Relaxed point defects in Al3V2Mn4 (I4/mmm)

Each is one defect in a periodic cell, named by the atoms that it adds and removes. Nearby atoms may have rearranged, and its site needn't be the most stable one. Unless it was free, the lattice is the bulk crystal's, which may come from another functional.

One V vacancy (Al48Mn64V31, net moment 2.3 μB), relaxed in r2SCAN:
143
Lattice="-6.0989 -6.0989 0 -6.0989 6.0989 0 0 0 -26.6771" pbc="T T T"
Al -9.147 -3.049 -26.669
Mn -4.594 -4.595 -25.314
Mn -7.579 -4.595 -25.168
Mn -4.588 -1.577 -25.167
Mn -10.693 -1.481 -25.168
Mn -7.676 1.511 -25.167
Mn -4.591 1.507 -25.223
Mn -7.631 -1.533 -25.149
Mn -1.525 -1.525 -25.145
Al -6.097 0.002 -23.671
Al -3.076 -0.001 -23.681
Al -6.099 3.023 -23.681
Al -3.074 3.025 -23.711
Al -6.025 -6.025 -23.555
Al -6.027 -3.141 -23.607
Al -3.143 -3.144 -23.617
Al -9.239 0.072 -23.607
Mn -1.556 -1.557 -22.179
Mn -7.635 -1.537 -22.163
Mn -4.586 -1.512 -22.152
Mn -7.61 1.513 -22.152
Mn -1.618 1.56 -22.178
Mn -4.539 4.48 -22.178
Mn -4.584 1.515 -22.138
Mn -5.959 -5.959 -20.841
V -6.079 -3.128 -20.8
V -3.093 -3.094 -20.798
V -9.226 0.02 -20.8
V -6.107 -0.009 -20.813
V -3.013 -0.01 -20.814
V -3.049 3.05 -20.802
V -6.109 3.085 -20.814
V -7.61 -4.564 -19.246
V -10.663 -1.512 -19.246
V -7.624 -1.525 -19.239
V -4.567 -1.529 -19.235
V -1.522 -1.523 -19.235
V -7.627 1.532 -19.235
V -4.566 1.532 -19.233
V -4.543 -4.543 -19.14
Mn -6.086 -6.086 -17.918
Mn -9.139 -3.041 -17.885
Mn -6.092 -3.035 -17.882
Mn -3.03 -3.031 -17.872
Mn -9.134 0.006 -17.882
Mn -6.094 0.005 -17.903
Mn -3.034 0.009 -17.904
Mn -6.09 3.065 -17.904
Al -7.61 -4.57 -16.381
Al -4.562 -4.562 -16.364
Al -10.669 -1.512 -16.381
Al -7.612 -1.514 -16.373
Al -4.566 -1.509 -16.376
Al -1.505 -1.506 -16.379
Al -7.608 1.533 -16.376
Al -4.57 1.528 -16.382
Mn -9.142 -3.044 -14.856
Mn -6.092 -3.04 -14.851
Mn -3.034 -3.034 -14.853
Mn -9.139 0.007 -14.851
Mn -3.039 0.01 -14.852
Mn -6.088 3.06 -14.852
Mn -6.088 -6.089 -14.845
Mn -6.09 0.009 -14.848
Al -7.616 -4.565 -13.343
Al -4.563 -4.563 -13.344
Al -10.664 -1.518 -13.343
Al -7.618 -1.519 -13.344
Al -4.565 -1.517 -13.344
Al -1.514 -1.515 -13.342
Al -7.615 1.533 -13.344
Al -4.566 1.532 -13.343
Mn -6.09 -6.09 -11.835
Mn -9.142 -3.044 -11.835
Mn -6.091 -3.043 -11.836
Mn -3.041 -3.041 -11.836
Mn -9.141 0.007 -11.836
Mn -6.093 0.006 -11.836
Mn -3.043 0.007 -11.835
Mn -6.092 3.056 -11.835
Al -7.618 -4.568 -10.312
Al -4.567 -4.567 -10.311
Al -10.667 -1.519 -10.312
Al -7.619 -1.52 -10.312
Al -4.569 -1.52 -10.312
Al -1.518 -1.519 -10.312
Al -7.619 1.53 -10.312
Al -4.569 1.529 -10.312
Mn -6.094 -6.094 -8.801
Mn -9.145 -3.046 -8.8
Mn -6.095 -3.045 -8.799
Mn -3.044 -3.045 -8.799
Mn -9.144 0.004 -8.799
Mn -6.095 0.003 -8.8
Mn -3.045 0.004 -8.801
Mn -6.095 3.053 -8.801
V -7.623 -4.573 -7.465
V -4.573 -4.573 -7.462
V -10.672 -1.524 -7.465
V -7.623 -1.524 -7.464
V -4.573 -1.524 -7.464
V -1.524 -1.524 -7.465
V -7.623 1.525 -7.464
V -4.573 1.525 -7.465
V -6.101 -3.052 -5.888
V -3.052 -3.052 -5.888
V -9.151 -0.002 -5.888
V -6.101 -0.003 -5.889
V -3.051 -0.002 -5.89
V -0.001 -0.002 -5.889
V -6.101 3.047 -5.89
V -3.051 3.047 -5.889
Mn -7.629 -1.531 -4.553
Mn -4.579 -1.53 -4.554
Mn -1.53 -1.53 -4.556
Mn -7.629 1.52 -4.554
Mn -4.58 1.518 -4.556
Mn -1.53 1.519 -4.555
Mn -4.58 4.568 -4.555
Mn -4.58 -4.58 -4.546
Al -6.105 -3.057 -3.04
Al -3.056 -3.056 -3.041
Al -9.156 -0.007 -3.04
Al -6.103 -0.004 -3.041
Al -3.058 -0.004 -3.041
Al -0.007 -0.008 -3.039
Al -6.102 3.04 -3.041
Al -3.06 3.038 -3.043
Mn -4.581 -4.581 -1.515
Mn -7.633 -1.535 -1.532
Mn -4.58 -1.527 -1.515
Mn -1.534 -1.535 -1.528
Mn -7.625 1.518 -1.515
Mn -4.582 1.517 -1.499
Mn -1.541 1.518 -1.511
Mn -4.58 4.557 -1.511
Al -6.124 -3.042 -0.027
Al -3.042 -3.042 -0.018
Al -9.14 -0.026 -0.027
Al -6.121 -0.023 -0.004
Al -3.047 -0.022 0.001
Al -0.026 -0.026 -0.037
Al -6.12 3.052 0.001

One Mn vacancy (Al48Mn63V32, net moment 4.1 μB), relaxed in r2SCAN:
143
Lattice="-6.0989 -6.0989 0 -6.0989 6.0989 0 0 0 -26.6771" pbc="T T T"
Al -6.099 -3.049 -26.671
Al -3.049 -3.049 -26.672
Al -9.148 0 -26.671
Al -6.099 0 -26.671
Al -3.05 0 -26.671
Al 0 0 -26.671
Al -6.099 3.049 -26.671
Al -3.049 3.049 -26.672
Mn -4.574 -4.574 -25.16
Mn -7.624 -1.525 -25.159
Mn -4.574 -1.525 -25.159
Mn -1.525 -1.525 -25.16
Mn -7.624 1.525 -25.159
Mn -4.574 1.525 -25.159
Mn -1.525 1.525 -25.16
Mn -4.574 4.574 -25.16
Al -6.099 -3.049 -23.629
Al -3.049 -3.049 -23.629
Al -9.148 0 -23.629
Al -6.099 0 -23.628
Al -3.05 0 -23.629
Al 0 0 -23.631
Al -6.099 3.049 -23.629
Al -3.049 3.049 -23.629
Mn -4.573 -4.573 -22.114
Mn -7.624 -1.525 -22.11
Mn -4.574 -1.525 -22.11
Mn -1.526 -1.526 -22.114
Mn -7.624 1.525 -22.11
Mn -4.574 1.525 -22.11
Mn -1.526 1.526 -22.114
Mn -4.573 4.573 -22.114
V -6.099 -3.05 -20.77
V -3.049 -3.049 -20.769
V -9.149 0 -20.77
V -6.099 0 -20.774
V -3.049 0 -20.77
V 0 0 -20.791
V -6.099 3.05 -20.77
V -3.049 3.049 -20.769
V -4.574 -4.574 -19.201
V -7.625 -1.526 -19.195
V -4.573 -1.526 -19.195
V -1.525 -1.525 -19.201
V -7.625 1.526 -19.195
V -4.573 1.526 -19.195
V -1.525 1.525 -19.201
V -4.574 4.574 -19.201
Mn -6.099 0 -17.884
Mn 0 0 -17.928
Mn -6.099 -3.084 -17.839
Mn -3.049 -3.049 -17.84
Mn -9.183 0 -17.839
Mn -3.015 0 -17.839
Mn -3.049 3.049 -17.84
Mn -6.099 3.084 -17.839
Al -7.616 -1.517 -16.375
Al -4.582 -1.517 -16.375
Al -7.616 1.517 -16.375
Al -4.582 1.517 -16.375
Al -4.626 -4.626 -16.299
Al -1.473 -1.473 -16.299
Al -1.473 1.473 -16.299
Al -4.626 4.626 -16.299
Mn -6.099 -2.985 -14.852
Mn -9.084 0 -14.852
Mn -3.114 0 -14.852
Mn -6.099 2.985 -14.852
Mn -3.049 -3.049 -14.838
Mn -6.099 0 -14.843
Mn -3.049 3.049 -14.838
Al -4.639 -4.639 -13.421
Al -1.459 -1.459 -13.421
Al -1.459 1.459 -13.421
Al -4.639 4.639 -13.421
Al -7.61 -1.512 -13.334
Al -4.587 -1.512 -13.334
Al -7.61 1.512 -13.334
Al -4.587 1.512 -13.334
Mn -6.099 -3.095 -11.879
Mn -3.049 -3.049 -11.893
Mn -9.194 0 -11.879
Mn -3.004 0 -11.879
Mn -3.049 3.049 -11.893
Mn -6.099 3.095 -11.879
Mn -6.099 0 -11.818
Mn 0 0 -11.784
Al -4.561 -4.561 -10.316
Al -7.635 -1.536 -10.339
Al -4.563 -1.536 -10.339
Al -1.538 -1.538 -10.316
Al -7.635 1.536 -10.339
Al -4.563 1.536 -10.339
Al -1.538 1.538 -10.316
Al -4.561 4.561 -10.316
Mn -6.099 -3.045 -8.808
Mn -3.049 -3.049 -8.793
Mn -9.144 0 -8.808
Mn -6.099 0 -8.824
Mn -3.054 0 -8.808
Mn 0 0 -8.814
Mn -6.099 3.045 -8.808
Mn -3.049 3.049 -8.793
V -4.575 -4.575 -7.468
V -7.623 -1.524 -7.471
V -4.575 -1.524 -7.471
V -1.524 -1.524 -7.468
V -7.623 1.524 -7.471
V -4.575 1.524 -7.471
V -1.524 1.524 -7.468
V -4.575 4.575 -7.468
V -6.099 -3.049 -5.893
V -3.049 -3.049 -5.891
V -9.148 0 -5.893
V -6.099 0 -5.896
V -3.05 0 -5.893
V 0 0 -5.893
V -6.099 3.049 -5.893
V -3.049 3.049 -5.891
Mn -4.574 -4.574 -4.554
Mn -7.623 -1.525 -4.555
Mn -4.574 -1.525 -4.555
Mn -1.525 -1.525 -4.554
Mn -7.623 1.525 -4.555
Mn -4.574 1.525 -4.555
Mn -1.525 1.525 -4.554
Mn -4.574 4.574 -4.554
Al -6.099 -3.049 -3.036
Al -3.049 -3.049 -3.036
Al -9.148 0 -3.036
Al -6.099 0 -3.038
Al -3.05 0 -3.036
Al 0 0 -3.037
Al -6.099 3.049 -3.036
Al -3.049 3.049 -3.036
Mn -4.574 -4.574 -1.506
Mn -7.623 -1.524 -1.506
Mn -4.575 -1.524 -1.506
Mn -1.525 -1.525 -1.506
Mn -7.623 1.524 -1.506
Mn -4.575 1.524 -1.506
Mn -1.525 1.525 -1.506
Mn -4.574 4.574 -1.506

One Al vacancy (Al47Mn64V32, net moment 0.4 μB), relaxed in r2SCAN:
143
Lattice="-6.0989 -6.0989 0 -6.0989 6.0989 0 0 0 -26.6771" pbc="T T T"
Al -6.185 -3.174 -26.58
Mn -0.028 0.029 -26.63
Al -2.924 0.086 -26.58
Al -2.979 2.979 -26.589
Mn -4.587 -1.511 -25.184
Mn -7.631 -1.449 -25.167
Mn -7.627 1.529 -25.171
Mn -4.649 1.533 -25.167
Mn -10.592 1.552 -25.128
Mn -7.65 4.494 -25.128
Mn -4.566 4.567 -25.145
Al -0.06 0.06 -23.754
Al -6.155 -3.088 -23.703
Al -3.01 0.056 -23.703
Al -2.994 2.995 -23.704
Al -3.05 -3.048 -23.612
Al -9.132 0.013 -23.618
Al -6.113 0.014 -23.628
Al -6.111 3.034 -23.618
Mn -4.616 -4.578 -22.159
Mn -7.626 -1.556 -22.158
Mn -4.583 -1.516 -22.155
Mn -1.521 -1.482 -22.159
Mn -4.542 1.528 -22.158
Mn -4.581 4.582 -22.162
Mn -7.63 1.531 -22.109
Mn -1.524 1.524 -22.075
V -6.103 -3.044 -20.8
V -3.056 -3.043 -20.803
V -9.152 0.003 -20.802
V -6.102 0.004 -20.805
V -3.054 0.004 -20.8
V -0.004 0.004 -20.803
V -6.101 3.054 -20.802
V -3.054 3.054 -20.801
V -4.579 -4.569 -19.231
V -7.628 -1.521 -19.231
V -4.579 -1.52 -19.231
V -1.529 -1.519 -19.231
V -7.629 1.53 -19.226
V -4.577 1.53 -19.231
V -1.529 1.53 -19.212
V -4.578 4.579 -19.232
Mn -6.103 -3.043 -17.889
Mn -3.054 -3.044 -17.891
Mn -9.153 0.005 -17.891
Mn -6.103 0.005 -17.892
Mn -3.055 0.004 -17.889
Mn -0.004 0.004 -17.891
Mn -6.103 3.055 -17.891
Mn -3.055 3.056 -17.889
Al -4.579 -4.569 -16.377
Al -7.628 -1.519 -16.377
Al -4.579 -1.519 -16.376
Al -1.529 -1.519 -16.377
Al -7.628 1.53 -16.377
Al -4.579 1.53 -16.377
Al -1.529 1.53 -16.375
Al -4.579 4.58 -16.376
Mn -6.103 -3.044 -14.848
Mn -3.054 -3.044 -14.85
Mn -9.153 0.005 -14.849
Mn -6.104 0.005 -14.849
Mn -3.054 0.005 -14.848
Mn -0.004 0.005 -14.847
Mn -6.104 3.055 -14.849
Mn -3.055 3.055 -14.849
Al -4.579 -4.568 -13.342
Al -7.629 -1.519 -13.342
Al -4.579 -1.519 -13.341
Al -1.53 -1.52 -13.342
Al -7.629 1.53 -13.342
Al -4.579 1.53 -13.342
Al -1.53 1.531 -13.342
Al -4.579 4.58 -13.342
Mn -6.104 -3.044 -11.835
Mn -3.054 -3.044 -11.834
Mn -9.154 0.006 -11.835
Mn -6.105 0.006 -11.835
Mn -3.054 0.006 -11.835
Mn -0.005 0.006 -11.836
Mn -6.105 3.055 -11.835
Mn -3.055 3.055 -11.834
Al -4.58 -4.568 -10.307
Al -7.629 -1.519 -10.308
Al -4.58 -1.519 -10.308
Al -1.53 -1.518 -10.307
Al -7.629 1.531 -10.306
Al -4.58 1.531 -10.308
Al -1.53 1.53 -10.307
Al -4.58 4.581 -10.308
Mn -6.105 -3.043 -8.794
Mn -3.055 -3.043 -8.792
Mn -9.154 0.006 -8.792
Mn -6.105 0.007 -8.793
Mn -3.055 0.006 -8.794
Mn -0.006 0.006 -8.791
Mn -6.105 3.056 -8.792
Mn -3.055 3.056 -8.794
V -4.58 -4.566 -7.454
V -7.631 -1.516 -7.456
V -4.581 -1.517 -7.459
V -1.532 -1.518 -7.454
V -7.631 1.533 -7.453
V -4.582 1.533 -7.456
V -1.532 1.532 -7.455
V -4.581 4.582 -7.456
V -6.107 -3.04 -5.883
V -3.057 -3.042 -5.878
V -9.155 0.01 -5.879
V -6.109 0.01 -5.88
V -3.058 0.009 -5.883
V -0.008 0.008 -5.879
V -6.108 3.057 -5.879
V -3.057 3.057 -5.882
Mn -4.584 -1.515 -4.562
Mn -4.586 -4.57 -4.536
Mn -7.634 -1.512 -4.547
Mn -1.528 -1.512 -4.536
Mn -7.634 1.536 -4.532
Mn -4.586 1.536 -4.547
Mn -1.525 1.525 -4.537
Mn -4.587 4.588 -4.55
Al -6.098 -3.012 -3.041
Al -3.07 -3.028 -3.016
Al -9.155 0.001 -3.015
Al -6.099 0.001 -3.012
Al -3.086 0 -3.041
Al -6.1 3.057 -3.015
Al -3.067 3.067 -3.041
Al -6.093 6.093 -2.987
Mn -1.543 1.543 -1.585
Mn -4.626 -4.545 -1.484
Mn -7.63 -1.556 -1.456
Mn -1.554 -1.472 -1.484
Mn -7.631 1.532 -1.516
Mn -4.542 1.531 -1.456
Mn -4.567 4.567 -1.468
Mn -4.587 -1.511 -1.445
Al -9.202 0.025 -0.003
Al -6.123 0.024 -0.003
Al -9.145 3.046 -0.007
Al -6.123 3.103 -0.003
